Relaxed structures from a DFT study of an O vacancy in a stack of monoclinic ZrO2(010) between TiN(001) electrodes with 5.5 more O per nm²

They can include metastable forms and reference structures, such as a clean host or a free molecule. Learned potentials proposed many of the starting structures, and made any amorphous part.

A periodic cell (N60O124Ti60Zr56), relaxed in HSE06:
300
Lattice="10.6607 0 0 3.6445 10.1684 0 0.5174 -0.2549 30.6042" pbc="T T T"
Ti 4.974 3.644 0
Ti 5.807 7.691 0.04
N 11.146 2.316 0.147
Ti 9.859 6.653 0.069
N 6.148 9.849 0.103
N 8.911 0.413 0.201
N 4.846 1.315 0.163
N 7.193 3.05 0.187
N 3.032 3.917 0.205
N 5.381 5.633 0.199
N 11.941 6.407 0.152
N 7.838 7.242 0.239
N 3.654 8.145 0.208
N 10.213 8.934 0.232
N 9.534 4.706 0.263
Ti 11.273 2.168 2.146
N 0.353 0.083 2.232
Ti 8.933 0.519 2.188
N 6.866 0.935 2.195
Ti 4.799 1.339 2.196
N 2.715 1.765 2.195
N 9.228 2.607 2.233
Ti 7.209 3.004 2.244
N 5.091 3.487 2.17
Ti 2.978 3.805 2.24
N 11.632 4.302 2.162
N 7.472 5.162 2.234
N 3.346 6.043 2.177
N 9.886 6.823 2.218
N 5.736 7.734 2.19
Ti 3.667 8.237 2.207
N 12.268 8.542 2.19
N 8.128 9.39 2.154
Ti 6.067 9.921 2.183
Ti 9.596 4.66 2.282
Ti 5.368 5.593 2.287
Ti 11.963 6.421 2.265
Ti 7.83 7.276 2.301
Ti 10.203 9.011 2.282
N 8.929 0.501 4.322
N 4.783 1.348 4.314
Ti 2.712 1.751 4.323
N 11.328 2.181 4.306
N 7.162 3.047 4.305
Ti 5.098 3.493 4.316
N 3.045 3.885 4.318
Ti 11.661 4.262 4.294
N 9.564 4.72 4.33
Ti 7.469 5.168 4.325
N 5.42 5.599 4.344
Ti 3.365 6.022 4.281
N 11.944 6.417 4.324
Ti 9.867 6.826 4.338
Ti 5.739 7.708 4.296
N 3.663 8.139 4.337
Ti 12.258 8.578 4.341
N 10.19 8.961 4.34
Ti 8.129 9.386 4.277
N 6.045 9.829 4.316
Ti 0.321 0.096 4.359
Ti 6.873 0.916 4.351
Ti 9.241 2.595 4.411
N 7.809 7.276 4.363
Ti 8.902 0.44 6.413
Ti 4.755 1.28 6.42
N 2.728 1.763 6.419
Ti 11.379 2.198 6.433
Ti 7.157 3.064 6.366
N 5.118 3.477 6.429
Ti 3.016 3.915 6.43
N 11.647 4.299 6.444
Ti 9.639 4.748 6.382
N 7.507 5.142 6.443
Ti 5.379 5.651 6.408
Ti 12.01 6.412 6.404
Ti 7.787 7.325 6.427
Ti 3.682 8.097 6.444
Ti 10.119 8.946 6.41
N 8.1 9.393 6.437
N 0.302 0.094 6.467
N 6.85 0.922 6.475
N 9.245 2.602 6.498
N 3.362 6.022 6.461
N 9.886 6.823 6.469
N 5.722 7.724 6.493
N 12.256 8.556 6.476
Ti 6.07 9.8 6.481
N 4.82 1.466 8.385
N 11.355 2.17 8.447
N 3.093 3.894 8.398
N 5.447 5.592 8.412
N 11.958 6.478 8.407
N 5.875 9.859 8.425
N 8.893 0.504 8.537
Ti 9.184 2.651 8.459
N 7.159 3.051 8.469
N 9.605 4.671 8.458
N 7.869 7.243 8.508
N 10.172 8.934 8.463
Ti 5.167 3.482 8.562
Ti 9.987 6.595 8.647
N 3.644 8.102 8.551
Ti 6.853 0.986 8.665
Ti 7.447 5.143 8.723
Ti 12.225 8.553 8.696
Ti 0.269 0.217 8.753
Ti 5.634 7.741 8.793
Ti 3.312 5.945 8.931
Ti 2.943 1.533 9.031
Ti 11.754 4.103 9.072
Ti 8.349 9.044 9.126
O 3.767 0.284 10.245
O 2.155 5.135 10.32
O 5.096 3.417 10.527
O 7.513 5.014 10.513
O 10.169 6.241 10.511
O 6.068 8.096 10.489
O 11.989 8.639 10.549
O 10.717 0.547 10.611
O 6.78 0.869 10.554
O 2.459 2.437 10.597
O 10.796 3.617 10.642
O 4.316 6.138 10.58
O 8.953 8.564 10.799
O 8.535 2.5 11.109
Zr 8.777 0.36 11.506
Zr 3.585 4.442 11.584
Zr 9.173 4.576 11.559
Zr 6.46 2.543 11.857
Zr 11.551 2.159 11.963
Zr 10.61 7.575 11.991
Zr 7.887 9.819 12.021
Zr 5.252 7.225 12.137
O 4.913 1.322 12.809
O 9.12 6.264 12.832
O 3.689 6.079 12.933
O 10.072 1.097 12.993
O 2.299 3.554 13.042
O 12.062 8.86 13.047
O 2.211 0.947 13.112
O 5.012 3.712 13.13
O 6.771 8.595 13.149
O 7.476 1.112 13.172
O 10.353 3.617 13.163
O 7.673 3.728 13.153
O 4.191 8.572 13.177
O 9.419 8.816 13.247
O 11.67 6.32 13.318
O 6.402 6.178 13.404
Zr 3.61 2.296 14.149
Zr 13.322 7.405 14.097
Zr 8.936 2.336 14.19
Zr 8.06 7.281 14.216
Zr 6.247 4.547 14.637
Zr 11.59 4.635 14.593
Zr 5.38 9.627 14.586
Zr 10.772 9.7 14.639
O 3.47 0.572 15.281
O 8.745 0.645 15.406
O 2.554 5.713 15.364
O 7.911 5.662 15.421
O 2.153 3.206 15.676
O 4.802 3.202 15.669
O 10.157 3.237 15.694
O 3.92 8.307 15.687
O 6.584 8.299 15.739
O 9.274 8.279 15.72
O 11.93 8.317 15.703
O 7.479 3.179 15.75
O 0.798 0.625 15.98
O 6.093 0.626 16.006
O 10.588 5.702 16.023
O 5.259 5.68 16.054
Zr 3.566 4.614 16.753
Zr 8.923 4.581 16.813
Zr 8.05 9.671 16.763
Zr 13.398 9.683 16.769
Zr 6.199 2.297 17.23
Zr 11.548 2.309 17.199
Zr 5.338 7.387 17.22
Zr 10.677 7.395 17.218
O 4.488 1.217 17.924
O 9.853 1.227 17.938
O 3.635 6.307 17.937
O 8.992 6.3 17.957
O 2.317 3.683 18.246
O 4.986 3.681 18.334
O 7.654 3.68 18.295
O 10.326 3.687 18.334
O 4.134 8.778 18.337
O 6.801 8.765 18.269
O 9.464 8.777 18.34
O 12.132 8.769 18.253
O 1.835 1.218 18.649
O 7.161 1.215 18.664
O 6.302 6.305 18.678
O 11.637 6.308 18.673
Zr 3.536 2.301 19.37
Zr 8.879 2.29 19.381
Zr 8.016 7.383 19.384
Zr 13.349 7.389 19.38
Zr 6.25 4.592 19.831
Zr 11.58 4.598 19.821
Zr 5.401 9.679 19.824
Zr 10.724 9.674 19.826
O 3.47 0.585 20.53
O 8.796 0.583 20.535
O 2.636 5.667 20.533
O 7.961 5.664 20.541
O 2.136 3.209 20.93
O 4.799 3.204 20.874
O 10.124 3.206 20.868
O 3.954 8.286 20.876
O 6.613 8.291 20.943
O 9.281 8.283 20.876
O 11.946 8.287 20.929
O 7.467 3.209 20.97
O 0.785 0.595 21.257
O 6.133 0.58 21.278
O 5.302 5.661 21.296
O 10.623 5.66 21.284
Zr 3.584 4.584 21.989
Zr 8.911 4.576 22.002
Zr 8.056 9.668 21.989
Zr 13.402 9.676 21.982
Zr 6.193 2.308 22.433
Zr 11.522 2.322 22.42
Zr 5.353 7.379 22.442
Zr 10.677 7.382 22.413
O 4.5 1.206 23.143
O 8.961 6.301 23.145
O 9.822 1.215 23.177
O 3.637 6.293 23.153
O 2.316 3.701 23.484
O 7.665 3.691 23.546
O 10.322 3.697 23.528
O 6.789 8.742 23.484
O 4.114 8.757 23.523
O 9.455 8.761 23.52
O 12.117 8.769 23.46
O 4.992 3.676 23.558
O 1.835 1.217 23.803
O 7.177 1.244 23.861
O 6.284 6.282 23.92
O 11.641 6.301 23.876
Zr 3.52 2.294 24.572
Zr 8.896 2.313 24.623
Zr 7.989 7.337 24.585
Zr 13.32 7.354 24.578
Zr 5.333 9.717 25.015
Zr 10.708 9.698 24.954
Zr 6.271 4.561 25.102
Zr 11.592 4.616 25.075
O 3.346 0.604 25.726
O 7.915 5.706 25.827
O 8.66 0.682 25.857
O 2.606 5.675 25.871
O 10.192 3.275 26.046
O 3.857 8.289 26.045
O 4.805 3.136 26.088
O 2.171 3.173 26.137
O 9.235 8.267 26.063
O 11.905 8.377 26.087
O 6.511 8.339 26.204
O 5.907 0.53 26.321
O 11.271 0.656 26.315
O 7.5 3.236 26.316
O 10.56 5.814 26.42
O 5.193 5.598 26.471
Zr 7.959 9.623 27.147
Zr 13.335 9.66 27.213
Zr 3.59 4.432 27.281
Zr 9.059 4.658 27.269
Zr 6.176 2.122 27.549
Zr 5.123 7.323 27.533
Zr 11.554 2.259 27.628
Zr 10.607 7.625 27.593
O 4.423 1.059 28.375
O 4.215 8.941 28.464
O 10.038 3.324 28.578
O 2.049 3.796 28.634
O 12.257 8.404 28.64
O 2.036 0.891 28.735
O 7.39 1.02 28.716
O 10.186 0.973 28.671
O 5.248 3.481 28.723
O 3.891 5.995 28.668
O 9.143 8.744 28.651
O 7.806 4.832 28.803
O 10.179 6.175 28.84
O 6.531 7.561 28.835
Ti 0.695 -0.06 29.904
Ti 3.423 1.167 30.043
Ti 9.781 2.506 30.267
Ti 7.359 0.825 30.493
Ti 12.312 4.018 30.526
Ti 7.929 4.92 30.565
Ti 3.871 5.915 30.588
Ti 12.641 8.311 30.558
Ti 8.808 8.952 30.579
